Relaxed structures: P21/c As2S3(010) on I-42d CuInSe2(110)

2 cells of As2S3(010) on 2 of CuInSe2(110), with [100] along [1-10]; the film is strained by +1.3% and −3.9% in the plane and +0.4% along its normal. The learned potential PET-MAD placed the film on the substrate, for up to three pairs of terminations. DFT then relaxed up to 6 Å on each side of the interface, with the rest of the substrate held and the rest of the film rigid, and the same atoms of each slab alone.

The interface (32 As, 22 Cu, 22 In, 48 S and 44 Se atoms), relaxed in r2SCAN+rVV10:
168
Lattice="4.7131 6.689 0 -9.4933 6.689 0 0 0 53.76" pbc="T T F"
Se -6.941 7.616 6.796
Se 0.162 7.616 6.796
Se -2.388 4.078 6.963
Se -4.778 10.767 6.963
In -9.012 6.515 7.668
In -1.908 6.515 7.668
Cu -6.826 9.763 7.685
Cu 0.277 9.763 7.685
Cu -6.184 6.815 8.905
Cu 0.919 6.815 8.905
Se -5.91 4.343 9.009
Se 1.193 4.343 9.009
In -1.187 3.265 9.11
In -3.577 9.954 9.11
Se -3.761 7.378 9.241
Se 3.342 7.378 9.241
Se -7.209 7.451 11.009
Se -0.106 7.451 11.009
In -4.744 3.377 11.133
In 2.359 3.377 11.133
Cu -2.399 6.683 11.116
Cu 4.705 6.683 11.116
Se -2.302 4.273 11.267
Se -4.692 10.962 11.267
Se -1.115 0.937 13.057
Se -3.506 7.626 13.057
Cu -1.195 3.345 13.181
In -5.942 6.689 13.181
In 1.161 6.689 13.181
Cu -3.585 10.034 13.181
Se 1.099 4.08 13.304
Se -1.291 10.769 13.304
Se -2.453 4.08 15.103
Se -4.843 10.769 15.103
In 0 0 15.226
Cu -4.747 3.344 15.226
Cu 2.357 3.344 15.226
In -2.39 6.689 15.226
Se -7.057 7.626 15.35
Se 0.046 7.626 15.35
Se -5.862 4.282 17.149
Se 1.241 4.282 17.149
In -1.195 3.345 17.272
Cu -5.942 6.689 17.272
Cu 1.161 6.689 17.272
In -3.585 10.034 17.272
Se -3.648 7.424 17.396
Se 3.455 7.424 17.396
Se -7.199 7.424 19.194
Se -0.096 7.424 19.194
Cu 0 0 19.318
In -4.747 3.344 19.318
In 2.357 3.344 19.318
Cu -2.39 6.689 19.318
Se -2.31 4.282 19.441
Se -4.701 10.971 19.441
Se -1.115 0.937 21.24
Se -3.506 7.626 21.24
Cu -1.195 3.345 21.363
In -5.942 6.689 21.363
In 1.161 6.689 21.363
Cu -3.585 10.034 21.363
Se 1.099 4.08 21.487
Se -1.291 10.769 21.487
Se -4.9 10.792 23.225
Se -2.428 4.061 23.286
In -2.372 6.672 23.39
In 4.664 6.703 23.446
Cu -0.002 10.007 23.373
Cu 2.3 3.386 23.473
Se -7.113 7.658 23.491
Se 0.063 7.609 23.556
Se -5.857 4.307 25.242
In -3.569 10.05 25.328
Se 1.234 4.311 25.428
Cu -6.072 6.704 25.415
In -1.183 3.323 25.465
Se -3.745 7.439 25.467
Cu 1.105 6.727 25.566
Se 3.425 7.415 25.665
Cu -2.229 6.52 26.992
In -6.828 9.739 27.242
In -0.068 9.839 27.288
Cu -9.311 6.651 27.436
Se -7.025 7.26 27.479
Se -4.567 10.932 27.514
Se -2.418 4.239 27.589
Se -0.118 7.304 27.564
S -0.694 0.51 29.56
S 1.616 3.9 29.658
S -5.851 4.351 29.658
S -3.59 7.606 29.721
As -1.116 2.676 30.316
As 1.267 6.121 30.34
As -1.427 7.94 30.406
As -3.706 4.619 30.506
S -6.756 7.567 30.791
S -4.428 10.85 30.791
S -3.189 2.552 31.373
S -0.801 5.945 31.364
As -4.987 12.923 31.628
As -4.682 7.721 31.74
As -7.366 9.569 31.695
As -2.364 11.038 31.711
S -0.029 2.564 32.31
S 2.368 5.952 32.323
S -1.864 8.975 32.442
S -4.253 5.595 32.499
S -7.223 7.561 34.455
S -4.866 10.905 34.455
S -1.972 3.865 34.646
S 0.384 7.21 34.646
As -6.738 5.446 35.215
As -4.381 8.791 35.215
As -4.117 3.589 35.349
As -1.761 6.933 35.349
S 1.214 3.912 35.455
S 3.57 7.257 35.455
S -4.727 5.585 36.329
S -2.371 8.93 36.329
As -7.686 8.599 36.434
As -5.33 11.944 36.434
As -0.799 3.772 36.567
As 1.558 7.116 36.567
S -5.548 8.893 37.142
S -3.191 12.237 37.142
S -1.279 5.889 37.322
S 1.078 9.233 37.322
S -0.724 0.569 39.283
S 1.633 3.914 39.283
S -5.967 4.262 39.465
S -3.61 7.606 39.465
As -1.207 2.687 40.045
As 1.149 6.031 40.045
As -3.822 4.546 40.163
As -1.466 7.891 40.163
S -6.803 7.561 40.282
S -4.447 10.906 40.282
S -3.226 2.551 41.148
S -0.869 5.895 41.148
As -7.397 9.561 41.26
As -5.041 12.905 41.26
As -4.783 7.703 41.384
As -2.426 11.048 41.384
S -0.041 2.581 41.969
S 2.316 5.925 41.969
S -4.3 5.583 42.139
S -1.944 8.928 42.139
S -7.297 7.414 44.168
S -4.941 10.758 44.168
S -2.016 3.706 44.297
S 0.341 7.051 44.297
As -6.797 5.282 44.911
As -4.441 8.627 44.911
As -4.177 3.422 44.975
As -1.82 6.767 44.975
S 1.163 3.758 45.196
S 3.519 7.103 45.196
S -4.768 5.429 45.958
S -2.411 8.774 45.958
As -7.747 8.437 46.143
As -5.391 11.781 46.143
As -0.902 3.632 46.251
As 1.455 6.977 46.251
S -5.589 8.706 46.854
S -3.232 12.05 46.854
S -1.374 5.76 46.953
S 0.982 9.104 46.953

The strained slab of P21/c As2S3(010) alone (32 As and 48 S atoms), relaxed in r2SCAN+rVV10:
80
Lattice="4.7131 6.689 0 -9.4933 6.689 0 0 0 30.72" pbc="T T F"
S -0.649 0.585 6.709
S 1.707 3.93 6.71
S -5.937 4.332 6.811
S -3.58 7.676 6.812
As -1.14 2.694 7.424
As 1.216 6.039 7.424
As -3.783 4.575 7.533
As -1.426 7.919 7.533
S -6.758 7.606 7.68
S -4.402 10.951 7.68
S -3.192 2.583 8.511
S -0.835 5.927 8.51
As -4.737 7.743 8.749
As -7.349 9.598 8.69
As -2.38 11.087 8.748
As -4.992 12.943 8.689
S -0.009 2.634 9.371
S 2.348 5.978 9.37
S -4.22 5.625 9.498
S -1.864 8.969 9.497
S -7.239 7.467 11.514
S -4.882 10.811 11.514
S -1.988 3.771 11.705
S 0.368 7.115 11.705
As -6.754 5.352 12.274
As -4.397 8.697 12.274
As -4.133 3.494 12.408
As -1.777 6.839 12.408
S 1.198 3.818 12.515
S 3.554 7.163 12.515
S -4.743 5.491 13.389
S -2.387 8.836 13.389
As -7.702 8.505 13.493
As -5.345 11.849 13.493
As -0.815 3.677 13.626
As 1.542 7.022 13.626
S -5.564 8.799 14.202
S -3.207 12.143 14.202
S -1.295 5.795 14.381
S 1.062 9.139 14.381
S 1.617 3.82 16.343
S 3.973 7.164 16.343
S -3.626 7.512 16.524
S -1.27 10.857 16.524
As -1.223 2.592 17.104
As 1.133 5.937 17.104
As -3.838 4.452 17.222
As -1.482 7.796 17.222
S -6.819 7.467 17.342
S -4.462 10.812 17.342
S -3.242 2.456 18.207
S -0.885 5.801 18.207
As -7.413 9.466 18.32
As -5.057 12.811 18.32
As -4.799 7.609 18.443
As -2.442 10.954 18.443
S -0.057 2.486 19.028
S 2.3 5.831 19.028
S -4.316 5.489 19.198
S -1.96 8.834 19.198
S -7.313 7.319 21.227
S -4.957 10.664 21.227
S -2.032 3.612 21.356
S 0.325 6.956 21.356
As -4.193 3.328 22.035
As -6.813 5.188 21.97
As -1.836 6.672 22.035
As -4.457 8.532 21.97
S 1.147 3.664 22.256
S 3.503 7.009 22.256
S -4.784 5.335 23.018
S -2.427 8.68 23.018
As -7.763 8.342 23.202
As -5.407 11.687 23.202
As -0.917 3.538 23.31
As 1.439 6.882 23.31
S -5.605 8.611 23.913
S -3.248 11.956 23.913
S -1.39 5.665 24.013
S 0.966 9.01 24.013
